Relaxed surfaces of Ta4HfTiN4O8 (P21)

Miller indices refer to the conventional cell with roughly a = 14.9 Å, b = 5.0 Å, c = 5.2 Å, beta = 99.6°. A slab's termination, or an adsorbate's site, needn't be the most stable one. Unless it was free, the lattice is the bulk crystal's, which may come from another functional.

A (31-1) slab (8 Hf, 32 N, 64 O, 32 Ta and 8 Ti atoms), relaxed in r2SCAN with the first 61 atoms held:
144
Lattice="7.2252 0 0 2.1336 17.2806 0 0 0 26.6666" pbc="T T F"
N 1.449 1.689 11.136
O 4.579 7.468 11.128
N 7.687 13.194 11.14
Ta 3.478 0.979 11.403
Ti 6.61 6.63 11.424
Ta 2.5 12.498 11.404
O 7.217 17.085 11.649
Ta 6.769 1.15 11.677
O 0.919 5.567 11.653
Hf 2.661 6.855 11.698
O 4.076 11.306 11.688
Ta 5.782 12.663 11.675
Ti 4.884 9.495 11.808
Ta 1.724 3.65 11.866
O 3.406 4.965 11.903
Ta 7.964 15.173 11.874
O 2.426 16.523 11.911
O 6.451 10.752 11.961
Hf 8.155 9.637 12.126
Ta 5.029 3.83 12.153
Ta 4.037 15.346 12.155
N 7.048 3.125 12.419
N 6.064 14.652 12.412
O 3.018 8.884 12.463
N 3.348 2.6 12.639
O 6.426 8.35 12.561
N 2.36 14.129 12.637
O 5.781 5.704 12.975
O 1.695 11.453 13.026
O 4.817 17.182 12.975
O 5.444 12.591 13.641
O 6.403 1.044 13.651
O 2.263 6.878 13.702
N 1.641 4.103 13.986
O 4.752 9.828 13.995
N 7.875 15.611 13.993
N 5.164 3.59 14.206
O 8.294 9.369 14.199
N 4.178 15.095 14.21
Ta 7.193 2.88 14.473
Ti 3.1 8.531 14.494
Ta 6.215 14.399 14.475
O 1.574 1.705 14.719
Ta 3.259 3.051 14.748
O 4.634 7.468 14.723
Ta 2.272 14.564 14.745
Hf 6.376 8.755 14.769
O 7.791 13.207 14.758
Ta 5.44 5.551 14.936
Ti 8.599 11.395 14.878
Ta 4.455 17.074 14.944
O 4.008 1.144 14.981
O 7.121 6.865 14.973
O 2.941 12.652 15.031
Ta 1.52 5.731 15.224
Hf 4.645 11.538 15.196
Ta 7.753 17.247 15.225
N 3.538 5.026 15.489
O 6.733 10.785 15.534
N 2.554 16.553 15.483
O 2.916 10.251 15.631
O 5.26 8.974 7.516
O 2.064 3.229 7.553
O 8.303 14.648 7.581
N 1.398 0.193 7.871
O 4.571 5.978 7.901
N 7.654 11.694 7.856
O 0.877 5.848 8.001
N 4.009 11.449 7.956
N 7.131 17.195 7.95
O 3.599 15.093 8.337
Ta 8.969 16.301 8.346
O 4.515 3.576 8.427
Ti 2.808 4.584 8.383
Ta 5.889 10.564 8.358
O 6.881 2.997 8.51
O 2.726 8.828 8.548
O 7.659 9.329 8.544
Hf 6.195 5.006 8.612
Ta 2.041 10.773 8.6
O 5.91 14.606 8.638
Ta 5.165 16.536 8.606
Ta 5.218 1.738 8.896
Ti 1.141 7.548 8.921
Hf 4.461 7.77 8.925
Ta 4.235 13.264 8.893
Ta 1.311 1.871 8.983
Ta 7.595 13.411 8.961
N 3.295 1.233 9.356
N 2.318 12.749 9.368
O 6.487 7.003 9.466
N 6.853 0.715 9.606
O 2.707 6.538 9.559
N 5.872 12.26 9.596
O 2.063 3.821 9.914
O 8.404 15.321 9.937
O 5.223 9.58 9.962
O 1.789 10.628 10.529
O 4.848 16.392 10.53
O 5.823 4.916 10.587
N 5.135 2.194 10.902
O 1.029 7.935 10.904
N 4.14 13.709 10.911
N 7.075 4.504 15.713
N 6.098 16.03 15.718
O 6.379 1.849 16.08
O 2.246 7.64 16.086
O 5.404 13.373 16.118
O 2.801 2.909 16.674
O 5.879 8.717 16.746
O 1.828 14.491 16.667
N 2.254 0.232 17.024
N 5.348 6.002 17.018
O 8.506 11.761 17.016
O 4.786 11.225 17.24
N 1.656 5.508 17.252
N 7.904 17.026 17.258
Ta 3.612 4.792 17.676
Ta 6.985 4.964 17.728
Hf 2.849 10.685 17.727
Ta 2.649 16.322 17.685
Ta 5.992 16.467 17.734
Ti 6.665 10.381 17.798
Ti 5.111 13.273 17.938
O 4.345 15.145 17.932
Ta 6.054 1.692 18.017
O 5.299 3.635 17.95
Ta 1.932 7.455 18.016
O 8.368 9.383 18.014
Ta 2.258 1.884 18.272
O 7.604 3.172 18.287
Ta 5.313 7.613 18.258
O 3.514 8.824 18.262
Hf 8.441 13.503 18.26
O 6.616 14.641 18.325
O 6.608 12.223 18.624
O 3.163 12.572 18.623
N 0.461 0.8 18.742
N 4.078 1.023 18.702
N 7.177 6.799 18.697
N 3.553 6.483 18.764
O 2.911 3.581 19.029
O 5.975 9.387 19.088
O 1.989 15.193 19.074

A (100) slab (2 Hf, 8 N, 16 O, 8 Ta and 2 Ti atoms), relaxed in r2SCAN:
36
Lattice="5.0358 0 0 0 5.181 0 0 0 29.077" pbc="T T F"
O 1.392 0.747 7.554
O 1.109 3.339 7.552
Ta 2.147 2.226 8.684
Ta 0.355 4.808 8.686
N 3.796 0.834 9.285
N 3.744 3.422 9.262
N 1.224 0.941 10.034
N 1.281 3.532 10.041
Ta 4.748 2.168 10.643
Ta 2.778 4.782 10.65
O 4.142 3.872 11.737
O 3.417 1.303 11.795
O 0.894 2.157 12.421
O 1.738 4.824 12.452
Ti 2.217 1.319 13.431
Hf 0.227 3.916 13.47
O 3.708 2.495 14.275
O 3.797 5.176 14.278
O 1.19 0.194 14.802
O 1.279 2.694 14.799
Ti 4.735 1.37 15.647
Hf 2.744 3.954 15.607
O 4.256 3.046 16.625
O 3.412 0.532 16.656
O 0.899 1.386 17.282
O 1.624 3.998 17.34
Ta 2.23 0.521 18.435
Ta 0.26 3.088 18.427
N 3.742 1.748 19.043
N 3.799 4.338 19.036
N 1.278 1.855 19.792
N 1.227 4.448 19.815
Ta 4.665 0.462 20.393
Ta 2.872 3.062 20.391
O 3.91 1.942 21.523
O 3.627 4.531 21.525

A (311) slab (8 Hf, 32 N, 64 O, 32 Ta and 8 Ti atoms), relaxed in r2SCAN with the first 60 atoms held:
144
Lattice="7.2252 0 0 1.5175 19.3362 0 0 0 25.5303" pbc="T T F"
O 4.612 9.51 10.745
O 1.695 3.026 10.791
O 7.504 15.969 10.786
O 6.733 0.434 10.916
N 2.349 6.93 10.908
N 5.261 13.368 10.903
Ta 4.249 7.602 11.241
Ta 7.162 14.054 11.236
Ti 8.332 17.728 11.197
Ti 1.374 1.244 11.298
Ta 2.5 4.889 11.293
Ta 5.406 11.336 11.294
Hf 4.645 0.984 11.531
Ta 5.782 4.681 11.533
Ta 7.547 7.386 11.491
Ta 1.472 11.126 11.541
Ta 3.242 13.835 11.495
Hf 4.384 17.535 11.494
N 0.462 5.352 11.876
N 3.377 11.806 11.889
O 6.302 18.264 11.905
O 1.106 9.213 12.04
O 5.444 2.786 12.062
O 3.986 15.633 12.125
N 4.16 5.715 12.302
N 7.079 12.172 12.312
O 2.76 18.598 12.28
O 2.941 1.48 12.542
O 5.936 7.976 12.538
O 1.619 14.418 12.499
O 0.566 1.909 12.988
O 3.502 8.397 12.994
O 6.357 14.839 12.997
N 2.36 4.21 13.222
N 5.276 10.65 13.214
O 8.149 17.167 13.181
O 5.41 0.679 13.535
O 1.102 7.163 13.489
O 3.994 13.621 13.53
N 1.751 11.02 13.647
N 6.064 4.583 13.652
O 4.741 17.423 13.66
Ti 4.823 15.38 13.941
Ta 6.215 2.541 14.037
Ta 0.739 5.254 13.985
Ta 1.896 8.988 14.038
Ta 3.652 11.706 13.98
Ti 6.607 18.233 14.042
Ta 4.037 5.039 14.235
Ta 6.958 11.487 14.239
Hf 8.099 15.187 14.238
Ta 2.272 2.334 14.277
Ta 5.187 8.779 14.285
Hf 2.652 17.973 14.275
N 4.178 3.004 14.62
N 7.092 9.458 14.633
O 2.792 15.917 14.649
O 1.934 0.439 14.806
O 4.821 6.866 14.783
O 7.701 13.286 14.869
O 4.6 0.194 7.585
O 7.669 6.707 7.566
O 3.313 13.133 7.567
O 6.537 2.606 7.79
N 2.241 9.066 7.778
N 5.118 15.472 7.762
O 8.084 11.852 7.942
O 2.889 2.509 7.994
O 5.275 5.378 7.967
N 5.905 9.232 8.037
N 1.56 15.667 8.039
O 3.665 18.283 7.954
Ti 3.153 0.699 8.479
Ta 6.096 7.264 8.543
Ta 7.846 10.077 8.517
Ta 1.743 13.683 8.54
Ta 3.494 16.506 8.504
Ti 5.149 3.75 8.638
Hf 6.267 0.607 8.753
Hf 1.098 3.224 8.768
Ta 1.964 7.161 8.796
Ta 3.936 9.643 8.761
Ta 4.835 13.594 8.788
Ta 6.817 16.062 8.765
O 1.881 5.128 9.129
N 3.985 7.658 9.107
N 6.87 14.104 9.123
O 1.022 1.197 9.175
O 4.699 11.55 9.162
O 7.583 17.954 9.26
O 4.789 1.645 9.588
N 7.685 8.13 9.615
N 3.358 14.576 9.618
O 6.581 3.939 9.834
O 2.248 10.363 9.839
O 5.161 16.827 9.773
O 4.112 4.246 10.248
O 7.03 10.737 10.265
O 2.65 17.165 10.275
O 2.932 0.19 10.44
N 5.891 6.594 10.473
N 1.574 13.031 10.463
N 0.636 3.336 15.042
O 6.454 16.219 15.045
N 3.551 9.789 15.054
O 5.33 12.07 15.25
O 2.414 5.633 15.254
O 8.162 18.463 15.27
O 7.203 6.007 15.683
O 2.85 12.449 15.675
O 5.788 18.853 15.677
O 4.631 14.786 15.847
N 6.075 1.806 15.908
N 1.762 8.24 15.906
O 4.737 4.814 16.337
N 2.555 2.287 16.414
N 5.48 8.699 16.396
O 7.675 11.274 16.425
O 1.187 15.125 16.441
O 3.35 17.695 16.366
Ti 1.299 13.057 16.625
Ta 4.582 2.788 16.724
Ti 3.22 15.755 16.736
Ta 2.578 0.299 16.771
Ta 5.495 6.746 16.772
Ta 7.512 9.206 16.752
Ta 0.459 2.693 16.987
Ta 1.599 6.308 17.013
Ta 3.387 9.144 17.01
Hf 4.52 12.698 17.026
Hf 6.302 15.636 17.03
Ta 7.403 19.191 16.996
N 0.637 0.71 17.475
N 3.563 7.136 17.497
O 6.395 13.648 17.486
O 1.341 4.527 17.575
O 4.23 10.846 17.64
N 4.284 0.874 17.73
O 2.807 13.731 17.678
O 7.172 17.457 17.67
N 7.213 7.309 17.753
O 6.103 3.234 17.957
O 1.778 9.618 17.991
O 4.515 15.989 17.962

A (101) slab (6 Hf, 24 N, 48 O, 24 Ta and 6 Ti atoms), relaxed in r2SCAN:
108
Lattice="5.0358 0 0 0 16.5756 0 0 0 29.1688" pbc="T T F"
N 1.607 16.025 7.438
O 3.46 8.484 7.795
O 1.69 2.433 7.984
N 1.323 5.761 8.143
Ta 0.636 0.885 8.16
O 4.048 14.313 8.37
Ti 4.535 9.775 8.592
O 3.59 11.378 8.669
Ta 2.349 7.201 8.831
Ta 2.709 15.534 8.913
O 0.979 11.203 9.019
N 3.887 0.739 9.079
O 3.97 3.724 9.053
O 0.958 8.534 9.096
Hf 4.965 12.898 9.466
Ta 0.251 5.124 9.585
Ta 2.745 2.447 9.687
O 1.543 14.18 9.762
N 1.381 0.575 9.876
N 3.929 6.637 9.991
O 3.897 9.459 10.26
O 1.319 3.641 10.444
Hf 2.457 11.04 10.442
N 1.438 6.501 10.621
O 3.59 12.72 10.928
O 3.436 15.449 10.925
Ta 4.772 0.387 11.147
Ta 0.218 8.044 11.112
O 1.405 9.568 11.424
O 1.03 12.398 11.397
N 3.642 2.036 11.494
O 4.25 4.792 11.657
Ti 2.162 14.094 11.763
Ta 2.876 6.14 11.97
O 0.887 15.403 12.016
N 1.068 1.561 12.265
N 3.752 7.897 12.433
O 3.365 10.807 12.507
Ta 0.241 3.292 12.582
O 1.661 4.736 12.835
N 1.21 7.582 12.914
Ti 4.666 12.076 12.858
O 3.991 0.094 13.138
O 3.631 13.82 13.178
Ta 2.21 9.296 13.392
Ta 2.639 1.49 13.451
O 1.2 13.527 13.615
O 0.865 10.751 13.656
N 3.788 3.152 13.95
O 3.465 5.99 14.003
Hf 0.109 15.234 14.048
Ta 4.793 7.453 14.289
O 1.609 -0.001 14.408
N 1.227 2.872 14.441
N 3.745 9.12 14.728
O 4.127 11.993 14.761
Ta 2.276 4.539 14.879
Hf 2.627 13.333 15.12
O 0.947 6.002 15.166
N 1.27 8.84 15.219
O 3.383 1.241 15.513
O 3.718 15.041 15.553
Ta 0.121 10.502 15.718
Ta 4.728 2.696 15.776
O 1.473 11.898 16.031
O 1.113 14.747 15.991
N 3.728 4.41 16.255
O 4.179 7.256 16.334
Ti 2.148 16.491 16.311
Ta 2.759 8.7 16.586
O 0.847 1.185 16.662
N 1.234 4.095 16.736
N 3.586 10.431 16.903
Ta 0.359 5.852 17.199
O 3.405 13.164 17.153
Ti 4.68 14.474 17.405
O 1.732 7.2 17.512
O 3.923 2.424 17.744
N 1.124 9.956 17.675
O 3.548 16.169 17.772
Ta 2.254 11.605 18.022
Ta 2.736 3.948 18.057
O 0.918 13.118 18.243
O 1.072 15.847 18.241
N 3.956 5.491 18.547
Hf 4.975 0.952 18.727
O 3.837 8.351 18.725
O 1.38 2.533 18.909
N 1.412 5.355 19.178
N 3.899 11.417 19.293
O 4.061 14.388 19.406
Ta 0.227 9.545 19.482
Ta 2.769 6.868 19.584
Hf 2.447 15.67 19.703
O 3.476 3.458 20.073
O 1.452 8.268 20.116
N 1.369 11.253 20.09
O 3.497 0.789 20.15
Ta 4.867 4.791 20.338
Ta 0.191 13.034 20.256
O 1.072 0.614 20.499
Ti 2.017 2.217 20.577
O 1.53 14.255 20.799
N 3.841 6.231 21.026
Ta 3.153 11.107 21.009
O 4.208 9.559 21.185
O 0.942 3.508 21.373
N 4.125 12.543 21.731
